Relaxed structures: P63/mmc Tm(0001) on Ia-3 Y2O3(110)

15 cells of Tm(0001) on 2 of Y2O3(110), with [4-510] along [1-1-1]; the film is strained by −0.5% and −2.6% in the plane and +1.4% along its normal. The learned potential PET-MAD placed the film on the substrate, for up to three pairs of terminations. DFT then relaxed up to 6 Å on each side of the interface, with the rest of the substrate held and the rest of the film rigid, and the same atoms of each slab alone.

The interface (O120Tm75Y80), relaxed in r2SCAN+rVV10:
275
Lattice="9.167 0 0 3.0557 17.2855 0 0 0 44.8" pbc="T T F"
O 3.828 2.338 6.64
O 0.858 4.26 6.577
O 9.94 10.981 6.64
O 6.97 12.902 6.577
Y 4.315 0.217 6.766
O 6.652 5.924 6.796
O 2.449 6.985 6.838
Y 10.426 8.86 6.766
O 3.596 14.566 6.796
O 8.56 15.627 6.838
Y 1.542 2.227 6.945
Y 7.653 10.87 6.945
Y 4.61 6.529 6.972
Y 10.722 15.171 6.972
O 8.508 1.963 7.148
Y 7.928 4.171 7.119
O 5.452 10.606 7.148
Y 4.872 12.814 7.119
O 2.268 0.02 7.184
O 8.379 8.663 7.184
Y 1.724 5.346 8.287
Y 7.836 13.989 8.287
O 5.252 7.834 8.521
O 11.364 16.477 8.521
O 5.252 0.819 8.585
O 4.039 5.229 8.563
Y 7.452 7.266 8.597
O 2.197 9.462 8.585
O 10.151 13.872 8.563
Y 4.396 15.909 8.597
Y 4.409 2.998 8.676
Y 10.521 11.641 8.676
O 6.603 3.384 8.818
O 8.701 5.402 8.82
O 3.547 12.027 8.818
O 5.646 14.044 8.82
Y 7.477 1.26 8.924
O 2.087 3.108 8.863
Y 4.421 9.903 8.924
O 8.198 11.751 8.863
O 8.435 8.544 10.233
O 5.38 17.187 10.233
O 2.057 6.441 10.308
O 8.169 15.084 10.308
Y 4.379 6.633 10.353
Y 10.491 15.276 10.353
O 8.705 2.312 10.5
O 5.65 10.955 10.5
Y 4.58 0.002 10.586
Y 7.652 4.332 10.572
O 6.586 6.342 10.634
Y 10.691 8.645 10.586
Y 4.597 12.975 10.572
O 3.531 14.985 10.634
Y 1.736 2.026 10.803
O 4.054 2.213 10.804
Y 7.847 10.668 10.803
O 10.165 10.855 10.804
O 6.852 0.077 10.896
O 3.796 8.72 10.896
Y 7.838 7.422 12.193
Y 4.782 16.065 12.193
O 6.584 3.242 12.272
O 4.05 5.587 12.281
O 3.529 11.884 12.272
O 10.161 14.229 12.281
Y 7.838 1.361 12.436
O 8.694 5.26 12.354
Y 1.726 5.683 12.436
Y 4.782 10.004 12.436
O 5.638 13.903 12.354
Y 7.838 14.325 12.436
O 2.061 3.468 12.519
O 8.173 12.111 12.519
O 0.862 0.806 12.6
O 10.028 7.841 12.591
O 6.973 9.449 12.6
O 6.973 16.484 12.591
Y 4.385 3.381 12.679
Y 10.496 12.024 12.679
O 3.917 8.638 13.988
O 10.028 17.281 13.988
Y 7.441 4.462 14.064
O 6.838 6.713 14.069
Y 4.385 13.105 14.064
O 3.783 15.356 14.069
O 3.783 1.839 14.226
O 9.894 10.482 14.226
Y 1.528 2.161 14.307
Y 4.583 6.482 14.307
Y 7.639 10.803 14.307
Y 10.695 15.125 14.307
O 8.44 2.482 14.389
O 5.385 11.125 14.389
O 2.329 6.251 14.545
O 8.44 14.893 14.545
O 5.25 4.326 14.627
Y 1.726 8.502 14.551
O 11.361 12.969 14.627
Y 7.838 17.145 14.551
Y 7.838 0.94 15.935
Y 4.782 9.583 15.935
O 2.194 3.515 16.015
O 8.306 5.123 16.023
O 8.306 12.158 16.015
O 5.25 13.766 16.023
O 0.994 0.853 16.096
O 7.106 9.496 16.096
Y 4.385 2.96 16.179
Y 7.441 7.282 16.179
Y 10.496 11.603 16.179
Y 4.385 15.924 16.179
O 5.638 1.08 16.342
O 5.117 7.377 16.334
O 9.64 7.704 16.261
O 2.583 9.722 16.342
O 11.228 16.02 16.334
O 6.584 16.347 16.261
Y 1.329 5.542 16.422
Y 7.441 14.185 16.422
O 5.385 4.231 17.73
O 2.329 12.874 17.73
O 8.173 2.119 17.812
Y 1.329 2.301 17.806
O 5.117 10.761 17.812
Y 7.441 10.944 17.806
Y 4.583 0 18.05
Y 7.639 4.321 18.05
O 2.583 6.624 17.968
Y 1.528 8.643 18.05
Y 4.583 12.964 18.05
O 8.694 15.267 17.968
O 3.529 2.018 18.131
O 9.64 10.661 18.131
Y 4.782 6.342 18.293
O 7.106 6.524 18.288
Y 10.894 14.984 18.293
O 4.05 15.167 18.288
O 9.894 4.412 18.369
O 6.838 13.055 18.369
Y 4.774 3.087 19.685
Y 10.902 11.739 19.685
O 1 1.237 19.759
O 9.653 7.578 19.773
O 7.109 9.935 19.784
O 6.58 16.207 19.773
O 5.629 0.92 19.859
Y 7.832 1.338 19.903
Y 1.727 5.681 19.929
O 2.581 9.588 19.867
Y 4.781 10.023 19.919
Y 7.831 14.333 19.901
O 5.118 7.809 19.99
O 11.24 16.401 20.015
O 6.965 3.5 20.05
O 3.912 5.121 20.072
Y 7.446 7.718 20.132
O 3.927 12.191 20.132
O 10.01 13.748 20.078
Y 4.39 16.337 20.17
O 0.875 4.321 21.499
O 6.96 12.963 21.509
Y 4.368 0.143 21.602
O 3.774 2.372 21.562
Y 10.522 8.762 21.601
O 9.917 11.037 21.596
O 6.864 6.198 21.677
Y 1.522 2.153 21.815
Y 4.575 6.464 21.775
Y 7.646 10.788 21.823
O 3.801 14.795 21.786
Y 10.699 15.096 21.788
O 8.463 15.451 21.826
O 2.324 6.803 21.866
O 8.433 1.883 21.996
Y 7.837 4.18 21.984
O 5.397 10.586 22.031
O 8.319 8.659 22.085
O 5.222 17.268 22.139
Y 4.789 12.833 22.16
Y 7.874 13.911 23.317
O 3.986 5.223 23.525
Y 1.674 5.277 23.47
O 6.637 3.36 23.628
Y 7.507 7.324 23.588
O 5.255 7.684 23.555
Y 10.501 11.623 23.65
O 10.108 13.817 23.588
O 11.226 16.322 23.589
O 5.105 0.813 23.653
Y 4.411 3.059 23.67
O 2.201 9.464 23.657
Y 4.359 15.966 23.671
Y 7.346 1.132 23.772
O 2.026 3.033 23.813
O 8.578 5.357 23.81
Y 4.448 9.753 23.794
O 8.217 11.686 23.867
O 3.552 12.004 23.855
O 5.748 14.17 23.983
Tm 4.577 6.429 25.269
Tm 10.404 15.186 25.3
Tm 7.564 4.287 25.427
Tm 4.452 0.218 25.644
Tm 1.511 2.334 25.741
Tm 1.837 8.794 25.686
Tm 7.74 11.047 25.82
Tm 3.78 12.45 25.96
Tm 6.384 14.39 26.13
Tm 7.999 7.738 26.922
Tm 1.704 5.629 27.006
Tm 5.024 9.517 27.034
Tm 4.052 16.39 27.001
Tm 7.431 1.194 27.064
Tm 4.499 3.295 27.115
Tm 10.326 10.328 28.803
Tm 6.394 5.694 28.949
Tm 11.12 13.9 28.933
Tm 8.475 16.151 28.925
Tm 9.138 3.455 28.963
Tm 2.739 1.133 29.05
Tm 3.69 7.815 29.207
Tm 7.667 12.612 29.165
Tm 4.396 11.537 29.444
Tm 7.053 9.226 29.499
Tm 5.268 14.906 29.483
Tm 5.963 2.261 29.644
Tm 3.185 4.539 29.63
Tm 9.663 6.933 29.559
Tm 11.732 17.265 29.646
Tm 6.525 0.355 32.092
Tm 0.617 1.508 32.092
Tm 3.876 2.66 32.092
Tm 7.136 3.812 32.092
Tm 1.228 4.965 32.092
Tm 4.487 6.117 32.092
Tm 7.747 7.269 32.092
Tm 1.839 8.422 32.092
Tm 5.099 9.574 32.092
Tm 8.358 10.727 32.092
Tm 2.45 11.879 32.092
Tm 5.71 13.031 32.092
Tm 8.969 14.184 32.092
Tm 3.062 15.336 32.092
Tm 6.321 16.488 32.092
Tm 2.597 1.098 35.032
Tm 5.856 2.251 35.032
Tm 9.116 3.403 35.032
Tm 3.208 4.556 35.032
Tm 6.468 5.708 35.032
Tm 9.727 6.86 35.032
Tm 3.819 8.013 35.032
Tm 7.079 9.165 35.032
Tm 10.338 10.317 35.032
Tm 4.43 11.47 35.032
Tm 7.69 12.622 35.032
Tm 10.949 13.774 35.032
Tm 5.042 14.927 35.032
Tm 8.301 16.079 35.032
Tm 11.56 17.232 35.032
Tm 6.523 0.348 37.855
Tm 0.616 1.501 37.855
Tm 3.875 2.653 37.855
Tm 7.135 3.805 37.855
Tm 1.227 4.958 37.855
Tm 4.486 6.11 37.855
Tm 7.746 7.263 37.855
Tm 1.838 8.415 37.855
Tm 5.097 9.567 37.855
Tm 8.357 10.72 37.855
Tm 2.449 11.872 37.855
Tm 5.708 13.024 37.855
Tm 8.968 14.177 37.855
Tm 3.06 15.329 37.855
Tm 6.32 16.482 37.855

The strained slab of P63/mmc Tm(0001) alone (Tm75), relaxed in r2SCAN+rVV10:
75
Lattice="9.167 0 0 3.0557 17.2855 0 0 0 25.6" pbc="T T F"
Tm 6.52 0.327 7.3
Tm 0.613 1.48 7.301
Tm 3.872 2.633 7.296
Tm 7.132 3.785 7.299
Tm 1.224 4.937 7.298
Tm 4.483 6.09 7.303
Tm 7.742 7.242 7.299
Tm 1.835 8.395 7.297
Tm 5.094 9.547 7.298
Tm 8.354 10.7 7.302
Tm 2.447 11.851 7.296
Tm 5.705 13.004 7.303
Tm 8.965 14.156 7.299
Tm 3.058 15.309 7.294
Tm 6.316 16.462 7.302
Tm 2.597 1.068 10.034
Tm 5.856 2.22 10.032
Tm 9.115 3.372 10.033
Tm 3.208 4.524 10.033
Tm 6.467 5.677 10.034
Tm 9.727 6.829 10.032
Tm 3.819 7.982 10.033
Tm 7.078 9.134 10.033
Tm 10.338 10.287 10.033
Tm 4.43 11.439 10.033
Tm 7.69 12.591 10.034
Tm 10.949 13.743 10.031
Tm 5.041 14.896 10.033
Tm 8.301 16.048 10.034
Tm 11.56 17.2 10.032
Tm 6.538 0.315 12.812
Tm 0.63 1.467 12.812
Tm 3.89 2.619 12.812
Tm 7.149 3.772 12.812
Tm 1.241 4.924 12.812
Tm 4.501 6.076 12.812
Tm 7.76 7.229 12.812
Tm 1.852 8.381 12.812
Tm 5.112 9.534 12.812
Tm 8.371 10.686 12.812
Tm 2.463 11.838 12.812
Tm 5.723 12.991 12.812
Tm 8.982 14.143 12.812
Tm 3.075 15.295 12.812
Tm 6.334 16.448 12.812
Tm 2.61 1.058 15.752
Tm 5.869 2.21 15.752
Tm 9.129 3.362 15.752
Tm 3.221 4.515 15.752
Tm 6.481 5.667 15.752
Tm 9.74 6.82 15.752
Tm 3.832 7.972 15.752
Tm 7.092 9.124 15.752
Tm 10.351 10.277 15.752
Tm 4.444 11.429 15.752
Tm 7.703 12.581 15.752
Tm 10.962 13.734 15.752
Tm 5.055 14.886 15.752
Tm 8.314 16.038 15.752
Tm 11.573 17.191 15.752
Tm 6.537 0.308 18.575
Tm 0.629 1.46 18.575
Tm 3.888 2.612 18.575
Tm 7.148 3.765 18.575
Tm 1.24 4.917 18.575
Tm 4.499 6.069 18.575
Tm 7.759 7.222 18.575
Tm 1.851 8.374 18.575
Tm 5.111 9.527 18.575
Tm 8.37 10.679 18.575
Tm 2.462 11.831 18.575
Tm 5.722 12.984 18.575
Tm 8.981 14.136 18.575
Tm 3.073 15.288 18.575
Tm 6.333 16.441 18.575

The interface (O120Tm75Y80), relaxed in r2SCAN+rVV10:
275
Lattice="9.167 0 0 3.0557 17.2855 0 0 0 44.8" pbc="T T F"
O 5.155 0.825 6.591
Y 1.737 5.123 6.638
O 5.423 8.007 6.604
O 2.099 9.467 6.591
Y 7.848 13.765 6.638
O 11.534 16.65 6.604
O 3.927 5.138 6.678
O 10.038 13.781 6.678
Y 4.38 2.929 6.839
O 8.736 5.522 6.801
Y 10.492 11.571 6.839
O 5.68 14.165 6.801
O 2.05 3.072 6.925
Y 7.414 7.263 6.852
O 8.161 11.714 6.925
Y 4.358 15.906 6.852
Y 7.308 1.183 7.012
O 6.492 3.271 6.987
Y 4.252 9.826 7.012
O 3.436 11.913 6.987
Y 4.395 6.605 8.216
O 8.41 8.548 8.217
Y 10.506 15.248 8.216
O 5.354 17.19 8.217
O 2.039 6.404 8.347
O 8.15 15.047 8.347
O 8.678 2.272 8.501
Y 7.67 4.283 8.467
Y 10.669 8.625 8.534
O 5.622 10.914 8.501
Y 4.615 12.926 8.467
Y 7.613 17.268 8.534
O 6.604 6.33 8.623
O 3.549 14.972 8.623
Y 1.686 2.013 8.819
Y 7.798 10.656 8.819
O 6.793 0.095 8.87
O 4.019 2.173 8.863
O 3.738 8.737 8.87
O 10.13 10.816 8.863
Y 7.839 7.403 10.233
Y 4.783 16.046 10.233
O 6.594 3.25 10.281
O 4.067 5.609 10.26
O 3.539 11.893 10.281
O 10.178 14.252 10.26
Y 7.82 1.367 10.444
O 8.694 5.261 10.364
Y 4.764 10.01 10.444
O 5.639 13.904 10.364
O 2.052 3.471 10.53
Y 1.728 5.679 10.463
O 8.163 12.114 10.53
Y 7.839 14.322 10.463
O 0.85 0.788 10.619
O 10.002 7.836 10.606
O 6.962 9.431 10.619
O 6.947 16.478 10.606
Y 4.398 3.395 10.684
Y 10.509 12.037 10.684
O 3.917 8.638 11.994
O 10.028 17.281 11.994
Y 7.441 4.462 12.07
O 6.838 6.713 12.075
Y 4.385 13.105 12.07
O 3.783 15.356 12.075
O 3.783 1.839 12.231
O 9.894 10.482 12.231
Y 1.528 2.161 12.313
Y 4.583 6.482 12.313
Y 7.639 10.803 12.313
Y 10.695 15.125 12.313
O 8.44 2.482 12.394
O 5.385 11.125 12.394
O 5.25 4.326 12.632
O 2.329 6.251 12.551
Y 1.726 8.502 12.556
O 11.361 12.969 12.632
O 8.44 14.893 12.551
Y 7.838 17.145 12.556
Y 7.838 0.94 13.941
Y 4.782 9.583 13.941
O 2.194 3.515 14.02
O 8.306 5.123 14.029
O 8.306 12.158 14.02
O 5.25 13.766 14.029
O 0.994 0.853 14.102
O 7.106 9.496 14.102
Y 4.385 2.96 14.184
Y 7.441 7.282 14.184
Y 10.496 11.603 14.184
Y 4.385 15.924 14.184
O 5.638 1.08 14.348
O 5.117 7.377 14.339
O 9.64 7.704 14.267
O 2.583 9.722 14.348
O 11.228 16.02 14.339
O 6.584 16.347 14.267
Y 1.329 5.542 14.427
Y 7.441 14.185 14.427
O 5.385 4.231 15.736
O 2.329 12.874 15.736
O 8.173 2.119 15.817
Y 1.329 2.301 15.812
O 5.117 10.761 15.817
Y 7.441 10.944 15.812
O 2.583 6.624 15.974
O 8.694 15.267 15.974
Y 4.583 0 16.055
O 3.529 2.018 16.137
Y 7.639 4.321 16.055
Y 1.528 8.643 16.055
O 9.64 10.661 16.137
Y 4.583 12.964 16.055
Y 4.782 6.342 16.299
O 7.106 6.524 16.293
Y 10.894 14.984 16.299
O 4.05 15.167 16.293
O 9.894 4.412 16.375
O 6.838 13.055 16.375
Y 4.782 3.101 17.683
Y 10.893 11.743 17.683
O 5.638 0.939 17.844
O 0.994 1.265 17.771
O 9.64 7.563 17.763
O 2.583 9.582 17.844
O 7.106 9.908 17.771
O 6.584 16.206 17.763
Y 7.838 1.361 17.927
Y 1.726 5.683 17.927
Y 4.782 10.004 17.927
Y 7.838 14.325 17.927
O 5.117 7.79 18.009
O 11.228 16.432 18.009
O 6.973 3.52 18.082
O 3.917 5.128 18.09
O 3.917 12.163 18.082
O 10.028 13.77 18.09
Y 7.441 7.703 18.17
Y 4.385 16.346 18.17
O 0.881 4.326 19.505
O 6.973 12.976 19.5
Y 4.396 0.138 19.567
O 3.8 2.396 19.562
Y 10.47 8.793 19.557
O 9.89 11.035 19.563
O 6.826 6.147 19.715
O 3.802 14.819 19.734
Y 1.547 2.162 19.785
Y 4.579 6.493 19.765
Y 7.63 10.804 19.793
Y 10.705 15.114 19.816
O 2.32 6.809 19.908
O 8.445 15.451 19.907
O 8.46 1.933 20.024
Y 7.857 4.19 20.015
O 5.363 10.563 20.022
Y 4.789 12.822 20.031
O 2.212 0.021 20.148
O 8.275 8.629 20.087
O 5.244 0.812 21.55
O 4.045 5.191 21.542
Y 1.746 5.263 21.459
O 5.233 7.828 21.519
O 2.136 9.437 21.538
Y 7.843 13.921 21.484
O 11.396 16.443 21.532
O 10.151 13.856 21.625
Y 4.445 2.999 21.651
Y 7.422 7.276 21.696
Y 10.477 11.627 21.701
O 3.504 12.05 21.735
Y 4.417 15.937 21.708
O 2.086 3.062 21.818
O 6.666 3.395 21.769
O 8.721 5.433 21.835
O 8.199 11.738 21.784
Y 7.459 1.186 21.89
Y 4.342 9.861 21.914
O 5.635 14.042 21.851
O 8.435 8.638 22.984
Y 4.378 6.651 23.202
O 5.649 10.981 23.195
Y 10.567 15.233 23.363
O 5.373 17.203 23.402
O 8.675 2.171 23.518
Y 7.787 4.316 23.481
O 2.131 6.337 23.507
Y 10.544 8.601 23.475
Y 4.616 12.892 23.469
O 8.182 15.03 23.506
Y 4.635 0.032 23.625
Y 7.718 10.565 23.581
O 3.634 15.009 23.647
Y 1.772 2.079 23.743
O 4.142 2.34 23.749
O 6.503 6.204 23.711
O 6.896 0.073 23.775
O 10.088 10.846 23.772
O 3.686 8.718 23.863
Tm 4.628 16.143 25.221
Tm 7.847 1.126 25.352
Tm 7.706 14.184 25.448
Tm 4.814 3.097 25.603
Tm 2.127 5.728 25.587
Tm 10.2 11.537 25.76
Tm 6.354 6.482 25.863
Tm 3.772 9.118 25.91
Tm 8.493 4.303 26.919
Tm 9.246 8.241 26.92
Tm 6.946 10.795 26.916
Tm 4.18 12.77 26.973
Tm 10.625 14.951 26.983
Tm 1.969 2.142 27.058
Tm 7.844 17.276 27.069
Tm 0.299 0.061 28.946
Tm 4.238 4.665 28.867
Tm 6.054 15.103 28.916
Tm 6.836 2.344 29.044
Tm 5.107 8.298 29.023
Tm 2.302 10.499 29.006
Tm 8.787 12.862 29.003
Tm 1.76 6.958 29.313
Tm 7.515 6.001 29.404
Tm 3.6 1.301 29.626
Tm 0.954 3.628 29.59
Tm 8.28 9.445 29.648
Tm 5.547 11.685 29.637
Tm 2.864 13.947 29.626
Tm 9.346 16.245 29.629
Tm 7.566 0.53 32.132
Tm 1.658 1.682 32.132
Tm 4.918 2.834 32.132
Tm 8.177 3.987 32.132
Tm 2.27 5.139 32.132
Tm 5.529 6.292 32.132
Tm 8.788 7.444 32.132
Tm 2.881 8.596 32.132
Tm 6.14 9.749 32.132
Tm 9.399 10.901 32.132
Tm 3.492 12.053 32.132
Tm 6.751 13.206 32.132
Tm 10.011 14.358 32.132
Tm 4.103 15.511 32.132
Tm 7.362 16.663 32.132
Tm 0.379 0.121 35.072
Tm 3.639 1.273 35.072
Tm 6.898 2.425 35.072
Tm 0.99 3.578 35.072
Tm 4.25 4.73 35.072
Tm 7.509 5.882 35.072
Tm 1.601 7.035 35.072
Tm 4.861 8.187 35.072
Tm 8.12 9.339 35.072
Tm 2.212 10.492 35.072
Tm 5.472 11.644 35.072
Tm 8.731 12.796 35.072
Tm 2.824 13.949 35.072
Tm 6.083 15.101 35.072
Tm 9.342 16.254 35.072
Tm 7.565 0.523 37.895
Tm 1.657 1.675 37.895
Tm 4.917 2.828 37.895
Tm 8.176 3.98 37.895
Tm 2.268 5.132 37.895
Tm 5.528 6.285 37.895
Tm 8.787 7.437 37.895
Tm 2.88 8.589 37.895
Tm 6.139 9.742 37.895
Tm 9.398 10.894 37.895
Tm 3.491 12.046 37.895
Tm 6.75 13.199 37.895
Tm 10.009 14.351 37.895
Tm 4.102 15.504 37.895
Tm 7.361 16.656 37.895
